Relaxed structures: In0.25Ga0.75As/In0.1875Al0.3125Ga0.5As0.875P0.125 on In0.25Al0.75As(001)

Each layer is strained to the substrate's lattice, and an alloy is one quasirandom cell.

Bulk In0.1875Al0.3125Ga0.5As0.875P0.125, strained in its (001) plane (5 Al, 14 As, 8 Ga, 3 In and 2 P atoms), relaxed in r2SCAN+rVV10:
32
Lattice="8.1614 0 0 0 8.1614 0 0 0 11.2907" pbc="T T T"
Ga 0.063 4.143 0.691
Al 4.034 4.098 0.712
Al 0.051 8.103 0.697
Al 4.037 8.145 0.729
As 6.132 4.179 2.02
As 6.131 8.059 2.016
As 2.035 8.157 2.149
As 2.043 4.087 2.152
Ga 2.033 2.041 3.53
In 6.124 2.033 3.524
Ga 2.041 6.121 3.53
Ga 6.122 6.126 3.527
As 0.021 6.128 4.925
As 4.061 6.132 4.928
As 0.107 2.033 5.007
As 3.968 2.031 5.013
Ga 0.051 4.1 6.326
Ga 4.025 4.108 6.332
Ga 0.091 8.143 6.362
Al 3.986 8.138 6.377
As 6.124 4.09 7.604
As 6.125 8.151 7.597
As 2.03 4.1 7.8
P 2.029 8.14 7.797
Al 2.032 1.994 9.146
In 6.124 2.038 9.178
In 6.166 6.123 9.212
Ga 1.995 6.163 9.176
P 0.118 6.13 10.637
As 3.965 6.129 10.631
As 0.103 2.035 10.664
As 3.973 2.032 10.658

A superlattice of the two layers (8 Al, 46 As, 29 Ga, 11 In and 2 P atoms), relaxed in r2SCAN:
96
Lattice="8.1614 0 0 0 8.1614 0 0 0 34.194" pbc="T T T"
Ga 4.11 4.088 0.723
Ga 8.129 4.098 0.719
Ga 4.119 8.147 0.72
In 8.124 8.14 0.722
As 2.037 4.105 2.032
As 2.139 8.139 2.11
As 6.119 4.072 2.189
As 6.028 0.01 2.269
In 2.053 2.062 3.631
Ga 6.102 6.107 3.615
Ga 6.102 2.057 3.658
In 2.056 6.1 3.677
As 8.072 2.04 5.131
As 4.2 6.109 5.136
As 8.041 6.121 5.107
As 4.166 2.051 5.157
Ga 4.133 4.094 6.512
Ga 8.105 4.096 6.506
Ga 4.134 8.146 6.516
Ga 8.107 8.146 6.51
As 2.049 4.167 7.81
As 2.04 8.071 7.833
As 6.108 4.079 7.948
As 6.122 0.003 7.971
In 2.062 2.052 9.331
Ga 6.107 2.056 9.338
Ga 2.06 6.104 9.31
Ga 6.11 6.107 9.332
As 8.156 6.035 10.678
As 4.193 2.036 10.842
As 8.056 2.13 10.765
As 4.099 6.123 10.757
Ga 4.133 4.097 12.187
Ga 8.103 4.102 12.183
Ga 4.146 8.143 12.202
In 8.107 8.141 12.207
As 2.036 4.069 13.461
As 2.144 0.015 13.564
As 6.115 4.106 13.682
As 6.03 8.145 13.78
In 2.057 2.074 15.123
Ga 6.099 2.067 15.12
In 2.056 6.092 15.073
Ga 6.096 6.101 15.151
As 8.06 2.047 16.603
As 4.179 2.065 16.646
As 4.144 6.099 16.62
As 8.089 6.121 16.576
Al 4.107 4.097 18.014
Ga 8.128 4.099 17.979
Al 4.1 8.148 17.97
Al 8.132 8.15 17.966
As 2.035 0.007 19.328
As 2.03 4.078 19.347
As 6.123 4.169 19.396
As 6.117 8.069 19.353
Ga 2.033 6.125 20.734
Ga 2.034 2.04 20.75
Ga 6.121 6.134 20.843
In 6.109 2.022 20.863
As 0.043 6.134 22.183
As 4.031 6.137 22.183
As 0.13 2.031 22.266
As 3.932 2.031 22.288
Ga 0.063 4.1 23.581
Ga 4.01 4.115 23.593
Ga 0.106 8.145 23.618
Al 3.972 8.136 23.638
As 6.127 8.15 24.837
As 6.125 4.092 24.852
As 2.027 4.101 25.067
P 2.027 8.14 25.056
Al 2.03 1.989 26.395
In 6.129 2.033 26.426
Ga 1.992 6.17 26.425
In 6.171 6.129 26.463
As 0.112 2.027 27.915
As 3.967 2.017 27.895
P 0.129 6.136 27.888
As 3.96 6.142 27.868
Ga 0.09 4.144 29.219
Al 4.023 4.097 29.204
Al 0.069 8.1 29.249
Al 4.026 8.142 29.277
As 6.12 4.182 30.467
As 6.133 8.051 30.532
As 2.074 4.088 30.693
As 2.04 8.154 30.738
In 6.117 2.061 31.975
Ga 6.108 6.089 31.998
Ga 2.054 2.06 32.105
Ga 2.063 6.101 32.116
As 8.124 6.024 33.404
As 4.039 2.041 33.55
As 0.055 2.135 33.485
As 4.129 6.112 33.49
